Relaxed structures: Fm-3m Rh(100) on F-43m GaSb(100)

5 cells of Rh(100) on 2 of GaSb(100), with [031] along [001]; the film is strained by +1.8% and +1.8% in the plane and −1.5% along its normal. The learned potential PET-MAD placed the film on the substrate, for up to three pairs of terminations. DFT then relaxed up to 6 Å on each side of the interface, with the rest of the substrate held and the rest of the film rigid, and the same atoms of each slab alone.

The interface (Ga16Rh35Sb16), relaxed in r2SCAN+rVV10:
67
Lattice="4.3202 4.3202 0 -4.3202 4.3202 0 0 0 50.4" pbc="T T F"
Sb 2.071 4.321 7.003
Ga 2.164 2.728 8.988
Ga 2.168 5.904 8.991
Sb 0.003 2.159 10.411
Sb 0.004 6.491 10.408
Ga -4.298 4.324 11.963
Ga -0.023 4.326 11.952
Sb -2.16 4.32 13.492
Sb 2.16 4.32 13.492
Ga -2.16 2.16 15.019
Ga 2.16 2.16 15.019
Sb 0 2.16 16.547
Sb 0 6.48 16.547
Ga 0 0 18.074
Ga 0 4.32 18.074
Sb -2.16 4.32 19.601
Sb 2.16 4.32 19.601
Ga -2.16 2.16 21.129
Ga 2.16 2.16 21.129
Sb 0 2.16 22.656
Sb 0 6.48 22.656
Ga 0 0 24.184
Ga 0 4.32 24.184
Sb -2.16 4.32 25.711
Sb 2.16 4.32 25.711
Ga -2.067 6.456 27.217
Ga 2.109 6.507 27.261
Sb 0.04 2.079 28.677
Sb -0.008 6.361 28.892
Ga 3.817 4.294 30.287
Sb -1.891 4.439 30.575
Ga 0.914 3.558 30.733
Rh -0.953 2.69 32.35
Rh 2.531 4.451 32.344
Rh -0.066 5.326 32.319
Rh 1.647 1.838 32.396
Rh -3.562 3.581 32.399
Rh -0.082 0.98 34.203
Rh 0.773 3.587 34.188
Rh -1.783 4.428 34.204
Rh 1.644 6.162 34.199
Rh -0.956 7.026 34.207
Rh 1.646 1.845 36.047
Rh -0.943 2.699 36.055
Rh -3.53 3.57 36.05
Rh 2.506 4.436 36.053
Rh -0.082 5.304 36.059
Rh -0.081 0.98 37.918
Rh 0.783 3.572 37.918
Rh -1.809 4.436 37.918
Rh 1.647 6.164 37.918
Rh -0.945 7.028 37.918
Rh 1.647 1.844 39.783
Rh -0.945 2.708 39.783
Rh -3.537 3.572 39.783
Rh 2.511 4.436 39.783
Rh -0.081 5.3 39.783
Rh -0.081 0.977 41.649
Rh 0.783 3.569 41.649
Rh -1.809 4.433 41.649
Rh 1.647 6.161 41.649
Rh -0.945 7.025 41.649
Rh 1.65 1.84 43.41
Rh -0.942 2.704 43.41
Rh -3.535 3.568 43.41
Rh 2.514 4.432 43.41
Rh -0.078 5.296 43.41

The strained slab of Fm-3m Rh(100) alone (Rh35), relaxed in r2SCAN+rVV10:
35
Lattice="4.3202 4.3202 0 -4.3202 4.3202 0 0 0 24" pbc="T T F"
Rh 1.65 1.835 6.492
Rh -0.942 2.699 6.492
Rh -3.534 3.563 6.492
Rh 2.514 4.427 6.492
Rh -0.078 5.291 6.492
Rh -0.078 0.971 8.266
Rh 0.786 3.563 8.266
Rh -1.806 4.427 8.266
Rh 1.65 6.155 8.266
Rh -0.942 7.019 8.266
Rh 1.65 1.835 10.129
Rh -0.942 2.699 10.129
Rh -3.534 3.563 10.129
Rh 2.514 4.427 10.129
Rh -0.078 5.291 10.129
Rh -0.078 0.972 11.999
Rh 0.786 3.564 11.999
Rh -1.806 4.428 11.999
Rh 1.65 6.156 11.999
Rh -0.942 7.02 11.999
Rh 1.65 1.836 13.864
Rh -0.942 2.7 13.864
Rh -3.534 3.564 13.864
Rh 2.514 4.428 13.864
Rh -0.078 5.292 13.864
Rh -0.079 0.969 15.73
Rh 0.786 3.561 15.73
Rh -1.807 4.425 15.73
Rh 1.65 6.153 15.73
Rh -0.943 7.017 15.73
Rh 1.652 1.832 17.491
Rh -0.94 2.696 17.491
Rh -3.532 3.56 17.491
Rh 2.516 4.424 17.491
Rh -0.076 5.288 17.491

The interface (Ga16Rh35Sb16), relaxed in r2SCAN+rVV10:
67
Lattice="4.3202 4.3202 0 -4.3202 4.3202 0 0 0 48" pbc="T T F"
Ga -4.312 4.32 6.623
Sb -1.821 4.32 6.739
Sb 1.836 4.323 6.743
Ga -2.161 2.16 8.348
Ga 2.159 2.159 8.346
Sb 0 2.151 9.92
Sb -0.001 6.491 9.919
Ga 0 0 11.438
Ga 0 4.32 11.438
Sb -2.16 4.32 12.966
Sb 2.16 4.32 12.966
Ga -2.16 2.16 14.493
Ga 2.16 2.16 14.493
Sb 0 2.16 16.021
Sb 0 6.48 16.021
Ga 0 0 17.548
Ga 0 4.32 17.548
Sb -2.16 4.32 19.076
Sb 2.16 4.32 19.076
Ga -2.16 2.16 20.603
Ga 2.16 2.16 20.603
Sb 0 2.16 22.13
Sb 0 6.48 22.13
Ga 0 0 23.658
Ga 0 4.32 23.658
Sb -2.167 4.355 25.094
Sb 2.161 4.269 25.281
Ga -2.181 2.243 26.659
Ga -1.95 6.359 26.838
Sb 0.02 2.314 28.136
Sb 0.412 7.813 28.544
Ga -0.635 5.164 28.713
Rh -0.553 0.941 30.292
Rh 0.343 3.536 30.346
Rh -1.424 6.98 30.34
Rh -2.274 4.374 30.398
Rh 1.194 6.084 30.355
Rh 1.184 1.791 32.185
Rh -1.404 2.643 32.192
Rh 2.051 4.389 32.202
Rh -0.538 5.257 32.194
Rh 0.296 7.827 32.194
Rh -0.54 0.925 34.044
Rh 0.313 3.518 34.041
Rh -2.28 4.381 34.027
Rh 1.189 6.11 34.05
Rh -1.42 6.972 34.053
Rh 1.181 1.788 35.907
Rh -1.411 2.652 35.907
Rh 2.045 4.381 35.907
Rh -0.547 5.245 35.907
Rh 0.317 7.837 35.907
Rh -0.547 0.924 37.772
Rh 0.317 3.517 37.772
Rh -2.276 4.381 37.772
Rh 1.181 6.109 37.772
Rh -1.412 6.973 37.772
Rh 1.18 1.786 39.638
Rh -1.412 2.65 39.638
Rh 2.044 4.378 39.638
Rh -0.548 5.242 39.638
Rh 0.316 7.834 39.638
Rh -0.545 0.921 41.398
Rh 0.319 3.513 41.398
Rh -2.273 4.377 41.398
Rh 1.183 6.105 41.398
Rh -1.409 6.969 41.398
